Relaxed structures from a DFT study of these cases:
- Al on Ga's site with added F near the interface of amorphous Al2O3 on amorphous InGaZnO4
- Al on Ga's site near the interface of amorphous Al2O3 on amorphous InGaZnO4

They can include metastable forms and reference structures, such as a clean host or a free molecule. Learned potentials proposed many of the starting structures, and made any amorphous part.

A periodic cell (Al53FGa19In20O158Zn20, net moment 1 μB), relaxed in r2SCAN:
271
Lattice="11 0 0 0 11 0 0 0 25.6374" pbc="T T T"
O 7.596 9.476 0.222
O 0.296 9.911 0.247
Ga 8.311 3.759 0.324
In 2.584 3.944 0.494
Zn 6.962 0.246 0.683
Zn 3.568 0.528 0.682
O 5.72 7.18 0.66
Ga 5.705 5.294 1.092
O 8.974 5.336 1.108
In 3.589 7.504 1.086
O 1.401 7.711 1.137
In 9.429 9.079 1.068
O 5.864 3.22 1.18
In 10.959 6.139 1.182
O 3.85 5.381 1.309
O 3.099 2.198 1.629
O 9.099 2.665 1.608
Zn 0.002 2.885 1.648
O 3.363 9.787 1.575
O 0.419 0.963 1.747
Zn 1.486 9.632 1.853
O 0.943 4.465 2.184
O 5.825 0.271 2.334
O 8.813 10.591 2.468
Ga 5.817 2.101 2.578
O 9.662 7.539 2.555
O 6.401 5.544 2.877
Zn 8.457 5.811 2.98
Ga 10.386 0.292 3.101
O 4.308 7.683 3.1
Ga 2.861 2.016 3.425
Zn 8.863 2.868 3.514
O 0.418 9.718 3.504
In 4.303 9.862 3.469
O 1.065 6.709 3.717
O 7.184 2.052 3.812
O 4.611 2.662 3.894
Zn 5.007 4.675 3.998
Ga 1.352 4.861 3.975
Ga 10.755 7.977 3.997
O 2.923 0.334 4.095
In 7.402 10.904 4.146
O 9.348 4.539 4.271
Zn 2.885 7.111 4.292
In 6.038 7.304 4.32
O 1.649 2.986 4.357
O 10.111 1.458 4.495
O 6.05 9.371 4.452
O 3.217 5.176 4.564
O 7.939 6.875 5.013
Zn 1.637 10.215 5.031
O 2.971 8.832 5.139
Ga 5.708 2.394 5.527
O 6.187 4.193 5.537
O 8.785 10.044 5.494
Zn 0.117 2.933 5.652
O 10.671 8.104 5.804
O 0.847 4.872 5.883
O 6.613 0.882 5.955
In 8.26 4.957 5.981
O 5.071 6.807 6.153
In 2.791 4.005 6.367
In 9.763 0.542 6.514
O 4.139 2.296 6.597
In 8.674 8.217 6.608
Zn 0.286 6.481 6.749
O 0.805 10.731 6.697
In 3.875 8.285 6.947
O 9.692 2.642 7.018
Zn 2.735 0.905 7.172
O 1.481 2.493 7.169
O 4.181 10.392 7.326
Zn 5.622 5.395 7.446
O 9.405 6.267 7.396
O 1.737 7.608 7.608
In 6.356 10.805 7.682
O 7.394 4.439 7.827
O 7.043 8.786 7.803
Ga 0.787 9.23 7.811
O 3.963 4.492 8.014
O 8.425 0.41 8.168
In 8.07 2.547 8.525
Ga 4.402 2.722 8.579
O 10.112 9.031 8.617
O 6.062 1.875 8.671
In 0.24 3.033 8.786
Zn 8.55 5.481 9.037
O 4.212 8.29 9.031
O 3.334 1.171 9.152
O 1.989 9.751 9.174
Ga 3.881 10.19 9.243
O 5.858 6.084 9.363
O 10.941 1.106 9.497
O 9.441 3.794 9.649
Zn 2.237 7.65 9.59
In 6.301 8.123 9.655
O 5.713 10.357 9.833
O 1.66 3.936 9.993
In 9.371 10.935 10.027
Zn 1.604 0.422 10.137
Ga 9.906 7.905 10.123
O 8.267 6.998 10.225
O 4.507 3.467 10.4
O 0.443 6.988 10.418
Ga 4.612 5.333 10.459
Zn 6.12 1.241 10.561
O 8.062 1.521 10.601
O 3.16 6.538 10.895
Ga 2.842 3.01 11.16
O 9.299 9.293 11.268
F 0.764 10.099 11.524
In 1.162 5.346 11.576
O 3.411 9.319 11.593
O 2.174 1.417 11.685
In 9.181 2.863 11.727
Zn 7.468 6.269 11.986
Al 4.18 7.586 12.034
O 5.804 8.471 12.023
O 5.307 6.03 12.138
O 5.212 1.196 12.235
O 10.915 3.738 12.27
Zn 4.995 10.311 12.331
O 8.047 4.518 12.387
O 2.821 4.256 12.492
O 10.125 1.077 12.78
Ga 1.95 9.249 12.764
Ga 0.954 1.208 13.021
Ga 9.669 8.924 13.042
O 8.235 7.687 13.28
O 0.434 8.256 13.337
Zn 4.34 4.801 13.436
O 3.259 7.77 13.562
Ga 5.931 1.986 13.691
O 0.709 5.602 13.667
O 7.781 2.169 13.773
Ga 6.633 8.429 13.78
O 1.715 10.703 13.899
O 5.854 3.79 14.028
Al 0.09 3.995 14.056
Al 7.733 4.041 14.057
O 6.242 10.191 14.084
O 0.997 2.478 14.318
Al 0.678 7.02 14.606
O 9.496 9.93 14.56
In 9.314 1.07 14.777
O 9.445 3.823 14.826
O 7.448 5.556 15.046
O 4.112 5.724 15.275
O 5.734 7.606 15.264
O 5.324 1.437 15.396
Al 3.672 7.532 15.35
O 3.342 9.325 15.401
O 10.23 7.23 15.569
Al 1.974 10.443 15.632
O 1.994 6.837 15.731
Al 6.201 10.922 15.688
O 3.083 3.418 15.816
Al 5.813 5.71 15.829
Al 8.671 6.477 15.999
Al 9.847 8.964 16.013
Al 1.42 2.526 16.066
O 0.678 4.269 16.052
Al 2.438 5.073 16.053
O 7.849 0.309 16.225
O 2.248 0.996 16.313
O 0.498 9.652 16.337
Al 4.606 2.77 16.405
O 8.218 8.226 16.355
O 10.541 1.882 16.467
Al 9.822 3.584 16.652
O 5.73 4.125 16.777
O 5.587 9.745 16.841
Al 6.559 8.21 16.957
O 8.072 2.826 17.227
O 8.945 5.161 17.181
O 3.989 7.64 17.323
O 6.654 6.384 17.385
Al 7.284 4.354 17.608
O 2.76 10.149 17.692
Al 7.914 1.167 17.772
O 2.521 5.222 17.831
O 4.306 1.948 17.928
Al 4.227 9.293 17.863
Al 2.648 1.071 18.145
O 1.554 2.594 18.05
Al 0.986 9.581 18.068
Al 2.744 6.871 18.352
O 10.33 3.522 18.487
O 6.505 0.545 18.649
Al 10.9 1.798 18.626
Al 1.169 4.312 18.64
O 1.39 7.954 18.56
O 10.207 9.105 18.562
O 6.782 8.498 18.734
O 0.902 0.21 18.809
O 9.341 0.821 18.753
O 0.135 5.755 18.892
Al 9.473 5.049 19.215
Al 7.225 6.779 19.163
O 7.487 4.745 19.329
O 8.962 6.836 19.347
Al 10.709 7.444 19.282
Al 5.137 1.519 19.469
O 4.572 9.339 19.642
Al 9.488 10.309 19.659
Al 6.401 9.971 19.8
O 3.352 0.886 19.881
O 3.47 6.735 19.959
O 1.892 4.245 20.344
O 0.467 1.919 20.432
O 5.964 6.386 20.359
O 6.009 2.802 20.457
O 8.007 10.191 20.524
Al 0.994 0.203 20.712
Al 6.171 4.621 20.793
Al 4.862 7.76 20.758
O 2.086 9.761 20.85
O 5.578 0.353 20.878
O 9.791 4.705 20.944
O 0.13 7.48 21.008
Al 3.776 10.476 20.953
Al 2.964 5.47 21.072
O 10.465 10.374 21.08
Al 1.31 2.997 21.478
O 6.22 8.778 21.466
O 4.394 4.568 21.637
Al 6.615 1.655 21.826
Al 0.073 5.785 21.819
Al 1.683 8.176 21.783
O 3.63 8.244 22.018
Al 7.606 9.616 22.148
O 1.841 6.278 22.169
O 8.284 2.337 22.257
O 7.207 4.854 22.305
Al 8.891 4.193 22.395
O 1.018 0.481 22.527
O 2.71 2.458 22.497
O 0.451 3.972 22.643
O 3.882 10.934 22.763
Al 4.161 3.369 22.921
Al 10.627 10.248 22.873
O 6.993 0.098 23.011
O 9.08 9.079 22.993
O 5.63 2.401 23.13
O 9.799 5.943 23.09
Al 2.485 0.858 23.311
O 0.786 8.866 23.281
O 5.042 6.431 23.598
Al 4.16 7.899 23.645
Al 6.597 5.754 23.716
Al 9.293 7.464 23.771
Al 5.361 10.822 23.752
Al 8.726 1.729 23.883
O 10.019 0.533 24.189
O 9.328 3.546 24.212
O 7.594 7.164 24.197
Al 0.115 3.934 24.34
O 5.374 9.116 24.259
O 4.074 3.475 24.687
O 2.84 8.034 24.77
O 2.162 0.531 24.969
Al 5.73 2.643 25.028
Al 1.059 8.393 25.021
O 6.71 4.603 25.102
O 5.21 0.81 25.23
O 7.519 1.948 25.185
O 1.003 5.152 25.222
O 10.281 7.663 25.235
Al 6.576 8.218 25.212
O 0.601 2.574 25.349
Al 0.46 0.741 25.515

A periodic cell (Al53FGa19In20O158Zn20, net moment 1 μB), relaxed in r2SCAN:
271
Lattice="11 0 0 0 11 0 0 0 25.6374" pbc="T T T"
O 7.592 9.482 0.239
Ga 8.302 3.747 0.322
O 0.29 9.919 0.25
In 2.581 3.954 0.503
Zn 6.931 0.248 0.672
Zn 3.562 0.541 0.686
O 5.722 7.184 0.657
Ga 5.708 5.301 1.089
O 8.983 5.326 1.087
In 3.595 7.517 1.087
O 1.405 7.719 1.131
In 9.429 9.091 1.082
O 5.869 3.228 1.182
In 10.965 6.141 1.165
O 3.853 5.39 1.322
O 3.106 2.208 1.639
O 9.087 2.658 1.616
O 3.373 9.8 1.586
Zn 10.992 2.889 1.653
O 0.417 0.968 1.758
Zn 1.496 9.644 1.839
O 0.947 4.468 2.175
O 5.831 0.29 2.334
O 9.683 7.526 2.543
O 8.839 10.571 2.53
Ga 5.832 2.112 2.582
O 6.421 5.552 2.873
Zn 8.474 5.797 2.952
Ga 10.413 0.296 3.136
O 4.352 7.699 3.094
Ga 2.883 2.026 3.437
Zn 8.891 2.843 3.531
O 0.447 9.714 3.498
In 4.337 9.881 3.473
O 1.113 6.705 3.699
O 7.185 2.074 3.838
O 4.632 2.682 3.903
Zn 5.022 4.696 3.991
Ga 1.368 4.857 3.97
Ga 10.792 7.961 3.971
O 2.959 0.353 4.132
O 9.375 4.54 4.242
In 7.46 10.932 4.209
O 1.648 2.987 4.344
Zn 2.93 7.112 4.286
In 6.096 7.336 4.302
O 10.116 1.448 4.535
O 6.093 9.404 4.452
O 3.235 5.174 4.578
O 7.982 6.902 5.022
Zn 1.662 10.188 5.015
O 3.016 8.831 5.13
Ga 5.746 2.417 5.527
O 6.2 4.232 5.551
O 8.812 10.088 5.603
Zn 0.151 2.903 5.663
O 10.727 8.112 5.769
O 0.866 4.879 5.881
O 6.687 0.939 6.008
In 8.332 4.985 5.96
O 5.094 6.806 6.111
In 2.81 4.061 6.402
O 4.161 2.356 6.594
In 9.822 0.525 6.67
Zn 0.346 6.508 6.736
In 8.754 8.232 6.65
O 0.893 10.748 6.705
In 3.94 8.291 6.939
Zn 2.753 0.919 7.093
O 9.749 2.631 7.063
O 1.524 2.531 7.178
O 4.252 10.408 7.249
Zn 5.696 5.37 7.339
O 9.465 6.253 7.367
O 1.819 7.613 7.583
In 6.466 10.822 7.716
O 7.455 4.439 7.794
O 7.067 8.79 7.789
Ga 0.857 9.227 7.796
O 4.022 4.531 8.074
O 8.493 0.418 8.344
In 8.087 2.557 8.535
O 10.166 8.932 8.478
Ga 4.403 2.691 8.567
O 6.074 1.891 8.654
In 0.281 3.046 8.807
Zn 8.585 5.518 9
O 4.259 8.342 9.042
O 3.332 1.148 9.087
Ga 3.933 10.248 9.124
O 5.908 6.115 9.226
O 2.044 9.741 9.191
O 10.985 1.098 9.474
O 9.472 3.842 9.64
Zn 2.227 7.69 9.598
In 6.342 8.159 9.648
O 5.712 10.404 9.831
O 1.692 3.979 9.998
Zn 1.647 0.407 10.15
Ga 9.939 7.97 10.064
Ga 4.569 5.291 10.17
O 8.301 7.041 10.179
In 9.418 0.183 10.402
O 4.5 3.423 10.382
O 0.451 7.017 10.414
Zn 6.053 1.286 10.568
O 7.967 1.698 10.645
O 3.2 6.494 10.754
Ga 2.85 3.069 11.216
O 9.339 9.319 11.25
In 1.171 5.384 11.587
F 0.829 10.12 11.558
O 2.167 1.462 11.677
In 9.149 3.042 11.692
O 5.417 5.947 11.856
Zn 7.479 6.333 11.914
Al 4.235 7.493 11.92
O 3.377 9.153 11.93
O 5.836 8.434 11.953
O 5.15 1.175 12.243
O 10.971 3.686 12.249
O 8.085 4.632 12.438
Zn 4.945 10.277 12.409
O 2.816 4.316 12.54
O 10.011 1.102 12.572
Ga 0.847 1.321 12.933
Ga 9.679 8.911 13.027
Ga 1.929 9.393 13.042
O 8.229 7.704 13.254
Zn 4.337 5.098 13.405
O 0.439 8.281 13.394
O 3.637 7.032 13.488
O 0.501 5.654 13.607
Ga 5.836 2.075 13.653
O 7.694 2.226 13.789
Ga 6.617 8.409 13.772
O 5.778 3.897 13.932
O 1.42 10.89 13.963
Al 0.033 4.027 14.057
Al 7.691 4.088 14.066
O 6.2 10.169 14.059
O 0.888 2.5 14.306
O 9.443 9.97 14.505
Al 0.596 7.009 14.631
In 9.262 1.106 14.729
O 9.396 3.808 14.82
O 2.952 9.134 14.877
O 7.418 5.575 15.071
Al 3.621 7.497 15.283
O 5.713 7.609 15.261
O 5.284 1.471 15.355
O 4.111 5.669 15.453
O 10.166 7.25 15.604
Al 1.931 10.405 15.621
Al 6.154 10.947 15.647
O 1.96 6.747 15.654
O 3.028 3.384 15.814
Al 5.805 5.709 15.889
Al 1.368 2.493 16.041
O 0.632 4.264 16.042
Al 9.784 9.005 15.972
Al 2.416 5.035 16.073
Al 8.61 6.502 16.059
O 7.804 0.308 16.194
O 2.224 0.98 16.295
O 8.161 8.275 16.342
O 10.498 1.867 16.442
Al 4.56 2.767 16.406
O 0.411 9.667 16.351
Al 9.801 3.574 16.648
O 5.741 4.087 16.782
O 5.488 9.772 16.782
Al 6.494 8.248 16.93
O 8.068 2.795 17.229
O 8.909 5.144 17.191
O 3.915 7.679 17.268
O 6.641 6.413 17.389
Al 7.278 4.298 17.632
O 2.693 10.129 17.625
Al 7.891 1.137 17.757
O 2.478 5.218 17.842
O 4.272 1.932 17.92
Al 4.164 9.311 17.851
O 1.512 2.58 18.04
Al 2.605 1.048 18.121
Al 0.937 9.576 18.061
Al 2.714 6.877 18.329
O 10.301 3.512 18.488
O 1.351 7.943 18.545
O 6.474 0.536 18.639
Al 10.872 1.789 18.639
Al 1.133 4.3 18.646
O 10.181 9.1 18.61
O 6.732 8.523 18.709
O 0.87 0.204 18.819
O 9.313 0.809 18.75
O 0.101 5.745 18.908
Al 7.193 6.805 19.149
Al 9.441 5.045 19.22
O 7.462 4.73 19.336
O 8.927 6.835 19.337
Al 10.681 7.442 19.288
Al 5.101 1.515 19.462
O 4.531 9.345 19.629
Al 9.465 10.311 19.676
Al 6.368 9.98 19.794
O 3.317 0.874 19.869
O 3.45 6.739 19.936
O 1.876 4.236 20.341
O 5.942 6.392 20.346
O 0.443 1.92 20.44
O 5.976 2.801 20.451
O 7.975 10.192 20.523
Al 0.971 0.203 20.715
Al 4.833 7.764 20.742
Al 6.151 4.625 20.787
O 5.547 0.356 20.873
O 2.055 9.755 20.854
Al 3.744 10.473 20.948
O 9.764 4.705 20.95
O 0.099 7.479 21.015
Al 2.944 5.473 21.053
O 10.433 10.395 21.1
Al 1.298 2.994 21.48
O 6.191 8.781 21.454
O 4.376 4.578 21.632
Al 6.59 1.658 21.818
Al 0.052 5.781 21.818
Al 1.657 8.174 21.781
O 3.61 8.24 22.011
Al 7.582 9.614 22.144
O 1.824 6.278 22.154
O 8.26 2.339 22.253
O 7.186 4.858 22.302
Al 8.866 4.191 22.396
O 1.006 0.484 22.533
O 2.7 2.461 22.5
O 0.441 3.975 22.641
O 3.862 10.929 22.762
Al 4.146 3.381 22.921
Al 10.608 10.254 22.883
O 6.973 0.102 23.004
O 9.056 9.082 22.996
O 5.612 2.408 23.127
O 9.789 5.942 23.1
Al 2.472 0.862 23.315
O 0.767 8.867 23.283
O 5.029 6.435 23.603
Al 4.153 7.906 23.638
Al 6.585 5.761 23.715
Al 5.343 10.827 23.745
Al 9.286 7.468 23.773
Al 8.711 1.728 23.876
O 10.003 0.535 24.195
O 9.316 3.541 24.206
O 7.586 7.168 24.197
Al 0.103 3.937 24.337
O 5.372 9.121 24.255
O 4.065 3.486 24.69
O 2.838 8.051 24.769
O 2.153 0.542 24.977
Al 5.72 2.654 25.024
Al 1.054 8.4 25.02
O 6.701 4.605 25.098
O 5.197 0.817 25.224
O 7.506 1.951 25.182
O 1.006 5.153 25.211
O 10.274 7.673 25.239
Al 6.575 8.227 25.211
O 0.584 2.58 25.354
Al 0.449 0.75 25.521

A periodic cell (Al53FGa19In20O158Zn20, charge +1), relaxed in r2SCAN:
271
Lattice="11 0 0 0 11 0 0 0 25.6374" pbc="T T T"
Ga 8.305 3.685 0.309
O 7.618 9.443 0.26
O 0.3 9.903 0.293
In 2.598 3.9 0.498
Zn 6.91 0.2 0.615
Zn 3.597 0.466 0.67
O 5.753 7.143 0.683
Ga 5.723 5.256 1.078
O 9.016 5.253 1.074
In 10.975 6.105 1.094
In 3.591 7.461 1.085
O 1.4 7.678 1.122
In 9.445 9.034 1.117
O 5.897 3.177 1.188
O 3.873 5.337 1.315
O 3.123 2.147 1.62
O 9.066 2.606 1.636
O 3.378 9.739 1.568
Zn 10.964 2.868 1.664
O 0.438 0.961 1.804
Zn 1.519 9.583 1.867
O 5.764 0.203 2.237
O 0.931 4.449 2.156
Ga 5.789 2 2.539
O 9.71 7.422 2.579
O 8.899 10.48 2.594
O 6.486 5.459 2.874
Zn 8.561 5.652 2.944
O 4.354 7.654 3.058
Ga 10.467 0.238 3.172
Ga 2.839 1.909 3.4
Zn 8.778 2.741 3.522
O 0.478 9.648 3.531
In 4.363 9.8 3.454
O 1.263 6.718 3.732
O 7.128 1.89 3.839
O 4.606 2.56 3.877
Ga 1.439 4.858 3.893
Zn 5.1 4.56 3.99
Ga 10.859 7.873 3.973
O 2.924 0.231 4.095
In 6.18 7.252 4.154
In 7.517 10.802 4.237
O 1.631 2.918 4.32
O 9.376 4.382 4.302
O 6.172 9.285 4.324
Zn 3.111 7.021 4.412
O 3.277 5.015 4.477
O 10.073 1.369 4.582
Zn 1.73 9.98 5.046
O 7.952 6.788 5.175
O 3.154 8.756 5.287
Ga 5.674 2.164 5.473
Zn 10.969 3.012 5.493
O 6.265 3.953 5.551
O 8.787 10.014 5.737
O 0.883 4.865 5.798
O 4.981 6.627 5.775
O 10.735 8.041 5.771
O 6.542 0.664 5.993
In 8.373 4.872 6.052
In 2.759 3.834 6.2
O 3.993 2.017 6.449
In 9.788 0.538 6.675
Zn 0.448 6.485 6.72
In 8.769 8.139 6.718
O 0.876 10.684 6.706
Zn 2.446 0.874 7.024
O 9.563 2.713 6.999
Zn 5.655 5.2 7.02
O 1.331 2.536 7.116
In 4.035 7.935 7.098
O 9.585 6.138 7.402
O 1.861 7.641 7.661
O 4.439 9.871 7.697
O 4.086 4.195 7.81
In 6.433 10.668 7.808
O 7.377 4.547 7.936
Ga 0.869 9.222 7.878
O 7.138 8.691 8.079
O 8.444 0.441 8.36
Ga 4.301 2.421 8.393
O 10.135 8.899 8.443
O 6.02 1.763 8.51
In 7.957 2.591 8.527
O 5.151 6.445 8.476
In 0.128 3.157 8.654
O 3.163 0.995 8.879
Zn 8.739 5.503 9.039
O 10.87 1.226 9.44
O 2.373 5.454 9.355
O 1.805 9.756 9.432
Ga 3.771 10.077 9.445
Ga 4.255 5.163 9.624
O 9.438 3.802 9.691
Zn 1.99 7.511 9.718
In 6.229 7.746 9.743
O 1.579 4.3 9.849
O 3.928 8.218 9.888
Zn 1.577 0.632 9.998
Ga 9.887 8.013 10.047
O 4.418 3.285 10.186
O 8.288 6.99 10.219
O 5.336 10.714 10.272
In 9.289 0.255 10.356
O 0.231 6.869 10.427
Zn 5.877 1.573 10.562
O 7.82 1.777 10.65
O 4.878 6.068 11.144
O 9.621 9.429 11.257
O 2.067 1.545 11.596
Ga 3.39 2.806 11.693
In 9.102 3.01 11.741
In 1.071 5.296 11.695
Al 4.165 7.774 11.699
O 5.941 8.446 11.745
F 2.442 7.055 11.816
O 3.374 9.479 12.035
Zn 8.17 6.53 12.136
Zn 5.048 10.493 12.242
O 4.852 1.678 12.33
O 10.984 3.563 12.303
O 8.181 4.728 12.442
O 9.987 1.051 12.507
O 2.897 4.35 12.509
Ga 0.799 1.422 12.919
Zn 4.493 5.354 13.08
Ga 9.685 9.132 13.103
O 8.194 7.985 13.321
Ga 2.087 9.377 13.27
O 0.45 8.401 13.364
O 4.417 7.371 13.465
O 0.18 5.694 13.558
Ga 5.814 2.332 13.736
O 7.674 2.322 13.683
Ga 6.295 8.354 13.654
O 5.859 4.163 13.882
O 1.398 10.939 13.919
O 6.055 10.218 13.953
Al 7.736 4.211 14.074
Al 0.013 4.036 14.153
O 0.913 2.519 14.339
Al 0.532 7.054 14.546
O 9.513 10.122 14.616
In 9.227 1.232 14.799
O 9.373 3.713 14.855
O 2.98 9.199 14.951
O 7.541 5.695 15.072
O 2.047 6.752 15.298
Al 3.763 7.552 15.253
O 5.288 1.587 15.35
O 5.846 7.696 15.414
O 4.183 5.776 15.484
Al 6.102 0 15.562
O 10.207 7.338 15.639
Al 1.939 10.502 15.648
O 3.067 3.459 15.804
Al 5.879 5.787 15.865
O 0.645 4.333 15.97
Al 2.519 5.134 15.994
O 7.73 0.429 16.148
Al 1.417 2.574 16.072
Al 9.852 9.089 16.054
Al 8.64 6.613 16.179
O 2.284 1.062 16.291
O 0.478 9.739 16.386
O 10.54 1.919 16.496
Al 4.582 2.861 16.451
O 8.264 8.391 16.484
Al 9.807 3.602 16.708
O 5.807 4.15 16.752
O 5.516 9.861 16.781
Al 6.577 8.356 16.965
O 8.975 5.183 17.209
O 8.092 2.85 17.27
O 3.894 7.754 17.257
O 6.772 6.438 17.403
O 2.736 10.216 17.648
Al 7.314 4.378 17.651
Al 7.871 1.181 17.762
O 2.449 5.319 17.766
O 4.302 2.017 17.947
Al 4.197 9.37 17.851
O 1.551 2.649 18.03
Al 2.64 1.111 18.138
Al 0.997 9.63 18.096
Al 2.754 6.932 18.348
O 10.344 3.562 18.509
Al 10.891 1.827 18.629
Al 1.171 4.363 18.648
O 1.387 7.989 18.559
O 10.228 9.148 18.611
O 6.481 0.57 18.663
O 9.319 0.833 18.721
O 6.721 8.557 18.743
O 0.899 0.264 18.823
O 0.135 5.794 18.939
Al 9.477 5.091 19.246
Al 7.228 6.845 19.178
Al 10.716 7.492 19.308
O 7.504 4.774 19.361
O 8.962 6.888 19.351
Al 5.124 1.562 19.484
O 4.54 9.386 19.64
Al 9.479 10.349 19.671
Al 6.374 10.023 19.822
O 3.346 0.926 19.876
O 3.493 6.752 19.936
O 1.929 4.261 20.327
O 0.46 1.958 20.436
O 5.976 6.425 20.371
O 6.012 2.837 20.456
O 7.994 10.214 20.523
Al 0.977 0.241 20.725
Al 4.857 7.796 20.75
Al 6.186 4.654 20.804
O 5.565 0.395 20.894
O 2.068 9.788 20.852
Al 3.752 10.515 20.944
O 9.793 4.734 20.963
O 0.121 7.518 21.037
Al 2.98 5.498 21.066
O 10.442 10.427 21.1
Al 1.334 3.022 21.468
O 6.2 8.822 21.47
O 4.406 4.6 21.643
Al 6.62 1.685 21.819
Al 0.075 5.806 21.833
Al 1.681 8.201 21.795
O 3.624 8.241 22.02
Al 7.614 9.628 22.145
O 8.294 2.339 22.243
O 1.844 6.294 22.155
O 7.22 4.863 22.315
Al 8.901 4.193 22.404
O 1.017 0.509 22.536
O 2.724 2.47 22.497
O 0.464 3.977 22.637
O 3.871 10.932 22.758
Al 4.17 3.389 22.92
Al 10.629 10.265 22.884
O 7.009 0.11 23.014
O 9.079 9.079 22.991
O 5.644 2.429 23.122
O 9.815 5.945 23.116
Al 2.486 0.872 23.323
O 0.793 8.892 23.298
O 5.049 6.43 23.628
Al 4.166 7.897 23.647
Al 6.604 5.748 23.729
Al 5.363 10.807 23.717
Al 9.293 7.469 23.772
Al 8.727 1.7 23.86
O 10.023 0.516 24.205
O 9.341 3.518 24.205
O 7.603 7.154 24.208
Al 0.129 3.897 24.331
O 5.39 9.111 24.268
O 4.083 3.465 24.689
O 2.849 8.032 24.774
O 2.162 0.52 24.979
Al 5.734 2.634 25.012
Al 1.071 8.405 25.028
O 6.711 4.574 25.101
O 5.208 0.804 25.186
O 7.525 1.929 25.169
O 1.046 5.112 25.189
O 10.281 7.667 25.241
Al 6.584 8.199 25.227
O 0.588 2.553 25.38
Al 0.467 0.723 25.547
